Relaxed structures: Ibam SiS2(010) on Pa-3 SrN2O6(100)

2 cells of SiS2(010) on 1 of SrN2O6(100), with [10-1] along [010]; the film is strained by −1.7% and −2.6% in the plane and +3.0% along its normal. The learned potential PET-MAD placed the film on the substrate, for up to three pairs of terminations. DFT then relaxed up to 6 Å on each side of the interface, with the rest of the substrate held and the rest of the film rigid, and the same atoms of each slab alone.

The interface (20 N, 60 O, 32 S, 16 Si and 10 Sr atoms), relaxed in r2SCAN+rVV10:
138
Lattice="7.684 0 0 0 7.684 0 0 0 51.84" pbc="T T F"
O 5.632 3.276 6.589
O 5.904 7.111 6.586
O 7.386 2.014 6.822
O 4.137 5.858 6.829
N 6.281 2.42 7.2
N 5.249 6.259 7.202
O 5.785 1.939 8.281
O 5.745 5.778 8.284
Sr 7.615 0.006 8.524
O 2.247 1.552 8.501
Sr 3.914 3.849 8.526
O 1.594 5.395 8.505
N 2.687 1.147 9.602
N 1.154 4.989 9.607
O 2.175 0.143 10.148
O 1.659 3.982 10.149
O 3.623 1.745 10.168
O 0.217 5.588 10.172
O 5.991 0.169 10.634
O 5.527 4.004 10.641
O 7.496 1.721 10.683
O 4.031 5.565 10.681
N 6.476 1.188 11.17
N 5.048 5.03 11.171
O 5.94 1.676 12.188
O 5.586 5.518 12.188
Sr 3.842 0 12.357
Sr 0 3.842 12.357
O 2.098 2.166 12.525
O 1.744 6.008 12.525
N 2.646 2.646 13.552
N 1.195 6.488 13.552
O 3.674 2.098 14.032
O 0.168 5.94 14.032
O 2.166 3.674 14.101
O 1.676 7.516 14.101
O 7.516 2.098 14.523
O 6.008 3.674 14.455
O 4.011 5.94 14.523
O 5.518 7.516 14.455
N 6.488 2.646 15.003
N 5.037 6.488 15.003
O 5.94 2.166 16.03
O 5.586 6.008 16.03
Sr 0 0 16.199
Sr 3.842 3.842 16.199
O 2.098 1.676 16.367
O 1.744 5.518 16.367
N 2.646 1.195 17.394
N 1.195 5.037 17.394
O 2.166 0.168 17.943
O 3.674 1.744 17.874
O 1.676 4.011 17.943
O 0.168 5.586 17.874
O 6.008 0.168 18.297
O 5.518 4.011 18.297
O 7.516 1.744 18.365
O 4.011 5.586 18.365
N 6.488 1.195 18.845
N 5.037 5.037 18.845
O 5.94 1.676 19.872
O 5.586 5.518 19.872
Sr 3.842 0 20.041
Sr 0 3.842 20.041
O 2.108 2.164 20.226
O 1.741 6.005 20.229
N 1.194 6.498 21.241
N 2.636 2.647 21.253
O 0.17 5.961 21.722
O 3.648 2.099 21.752
O 2.162 3.679 21.779
O 1.675 7.524 21.771
O 7.472 2.091 22.194
O 6.036 3.707 22.225
O 4.056 5.932 22.182
O 5.486 7.556 22.229
N 6.54 2.694 22.762
N 4.987 6.533 22.755
O 6.102 2.279 23.864
Sr 3.812 3.839 23.864
O 5.427 6.119 23.857
Sr 0.03 7.674 23.863
O 1.935 5.738 24.031
O 1.866 1.933 24.123
N 2.462 1.358 25.099
N 1.417 5.236 25.085
O 3.604 1.732 25.411
O 0.266 5.571 25.407
O 1.876 0.436 25.691
O 2.087 4.426 25.749
S 0.35 3.021 28.03
S 3.948 3.304 28.145
S 4.166 6.864 28.054
S 0.005 7.187 28.083
Si 0.166 1.281 29.239
Si 2.112 3.18 29.215
Si 5.919 7.046 29.248
Si 4.023 5.112 29.257
S 6.063 1.152 30.39
S 1.945 1.416 30.397
S 2.206 4.978 30.355
S 5.786 5.285 30.434
S 4.144 3.072 32.98
S 0.02 3.353 32.983
S 0.301 6.914 32.98
S 3.862 7.195 32.983
Si 4.003 1.292 34.134
Si 5.922 3.214 34.135
Si 0.161 5.134 34.134
Si 2.08 7.056 34.135
S 2.221 1.154 35.285
S 5.782 1.435 35.289
S 6.063 4.996 35.285
S 1.94 5.277 35.289
S 0.301 3.072 37.869
S 3.862 3.353 37.872
S 4.144 6.914 37.869
S 0.02 7.195 37.872
Si 0.161 1.292 39.023
Si 2.08 3.214 39.024
Si 4.003 5.134 39.023
Si 5.922 7.056 39.024
S 6.063 1.154 40.174
S 1.94 1.435 40.178
S 2.221 4.996 40.174
S 5.782 5.277 40.178
S 4.145 3.066 42.825
S 0.013 3.356 42.829
S 0.303 6.908 42.825
S 3.855 7.198 42.829
Si 3.999 1.291 43.986
Si 5.919 3.213 43.987
Si 0.157 5.133 43.986
Si 2.077 7.055 43.987
S 2.229 1.141 45.156
S 5.771 1.441 45.154
S 6.071 4.983 45.156
S 1.929 5.283 45.154

The strained slab of Ibam SiS2(010) alone (32 S and 16 Si atoms), relaxed in r2SCAN+rVV10:
48
Lattice="7.684 0 0 0 7.684 0 0 0 30.24" pbc="T T F"
S 0.322 3.081 6.543
S 3.864 3.382 6.544
S 4.164 6.923 6.542
S 0.021 7.223 6.543
Si 0.17 1.31 7.71
Si 2.092 3.231 7.711
Si 4.012 5.153 7.71
Si 5.934 7.073 7.711
S 6.08 1.166 8.871
S 1.947 1.454 8.87
S 2.238 5.008 8.871
S 5.79 5.297 8.87
S 4.155 3.094 11.523
S 0.031 3.374 11.526
S 0.313 6.936 11.523
S 3.873 7.216 11.526
Si 4.014 1.314 12.677
Si 5.933 3.236 12.678
Si 0.172 5.156 12.677
Si 2.091 7.078 12.678
S 2.233 1.175 13.828
S 5.793 1.457 13.832
S 6.075 5.017 13.828
S 1.951 5.299 13.832
S 0.313 3.094 16.412
S 3.873 3.374 16.415
S 4.155 6.936 16.412
S 0.031 7.216 16.415
Si 0.172 1.314 17.566
Si 2.091 3.236 17.566
Si 4.014 5.156 17.566
Si 5.933 7.078 17.566
S 6.075 1.175 18.717
S 1.951 1.457 18.721
S 2.233 5.017 18.717
S 5.793 5.299 18.721
S 4.156 3.087 21.368
S 0.025 3.378 21.372
S 0.314 6.929 21.368
S 3.867 7.22 21.372
Si 4.011 1.313 22.529
Si 5.931 3.234 22.53
Si 0.169 5.155 22.529
Si 2.089 7.077 22.53
S 2.24 1.163 23.698
S 5.782 1.463 23.697
S 6.082 5.005 23.698
S 1.94 5.305 23.697
